Relaxed structures: R-3c Al2O3(01-12) on F-43m BAs(110)

2 cells of Al2O3(01-12) on 3 of BAs(110), with [2-1-10] along [001]; the film is strained by +0.7% and −0.9% in the plane and +0.2% along its normal. The learned potential PET-MAD placed the film on the substrate, for up to three pairs of terminations. DFT then relaxed up to 6 Å on each side of the interface, with the rest of the substrate held and the rest of the film rigid, and the same atoms of each slab alone.

The strained slab of R-3c Al2O3(01-12) alone (40 Al and 60 O atoms), relaxed in r2SCAN+rVV10:
100
Lattice="0 4.7805 0 -10.1409 0 0 0 0 30.24" pbc="T T F"
O -5.345 0.397 7.135
O -0.274 0.397 7.135
O -7.88 1.252 7.135
O -2.809 1.252 7.135
Al -9.539 1.884 7.539
Al -4.468 1.884 7.539
Al -7.003 4.545 7.539
Al -1.933 4.545 7.539
O -5.92 2.956 8.052
O -0.85 2.956 8.052
O -8.455 3.473 8.052
O -3.385 3.473 8.052
Al -7.345 2.034 8.822
Al -2.274 2.033 8.822
Al -9.88 4.396 8.822
Al -4.81 4.395 8.822
O -6.618 0.364 9.272
O -1.548 0.364 9.272
O -9.153 1.284 9.272
O -4.082 1.284 9.272
O -7.425 2.756 10.545
O -2.355 2.756 10.545
O -9.96 3.673 10.545
O -4.89 3.673 10.545
Al -9.204 2.021 10.938
Al -4.133 2.021 10.938
Al -6.669 4.409 10.937
Al -1.598 4.408 10.937
O -8.093 0.559 11.651
O -3.022 0.559 11.652
O -5.558 1.09 11.651
O -0.487 1.09 11.651
Al -6.982 2.021 12.347
Al -1.912 2.021 12.347
Al -9.518 4.409 12.345
Al -4.447 4.409 12.345
O -8.763 2.749 12.7
O -3.693 2.749 12.7
O -6.228 3.68 12.699
O -1.157 3.68 12.699
O -9.606 0.36 14.048
O -4.535 0.36 14.048
O -7.069 1.288 14.048
O -1.999 1.288 14.048
Al -8.85 2.018 14.403
Al -3.779 2.018 14.403
Al -6.312 4.411 14.402
Al -1.242 4.411 14.402
O -5.205 2.948 15.114
O -0.135 2.948 15.114
O -7.742 3.482 15.112
O -2.672 3.482 15.112
Al -6.633 2.018 15.825
Al -1.562 2.018 15.825
Al -9.168 4.411 15.827
Al -4.098 4.411 15.827
O -5.879 0.359 16.181
O -0.808 0.359 16.181
O -8.414 1.29 16.18
O -3.343 1.29 16.18
O -6.721 2.75 17.528
O -1.651 2.75 17.528
O -9.255 3.679 17.528
O -4.184 3.679 17.528
Al -8.498 2.02 17.882
Al -3.428 2.02 17.882
Al -5.965 4.409 17.883
Al -0.895 4.409 17.883
O -7.391 0.558 18.594
O -2.321 0.558 18.594
O -9.928 1.091 18.592
O -4.857 1.091 18.592
Al -6.283 2.021 19.303
Al -1.212 2.021 19.303
Al -8.818 4.409 19.303
Al -3.748 4.409 19.303
O -8.061 2.757 19.687
O -2.991 2.757 19.687
O -5.526 3.673 19.686
O -0.456 3.673 19.686
O -8.873 0.366 20.964
O -3.803 0.366 20.964
O -6.334 1.284 20.965
O -1.264 1.284 20.965
Al -8.143 2.035 21.414
Al -3.073 2.035 21.414
Al -5.609 4.394 21.413
Al -0.538 4.394 21.413
O -9.566 2.955 22.191
O -4.496 2.955 22.191
O -7.03 3.472 22.191
O -1.96 3.472 22.191
Al -5.946 1.882 22.697
Al -0.876 1.882 22.697
Al -8.483 4.546 22.696
Al -3.412 4.546 22.696
O -10.138 0.395 23.104
O -5.067 0.395 23.104
O -7.603 1.251 23.104
O -2.533 1.251 23.104
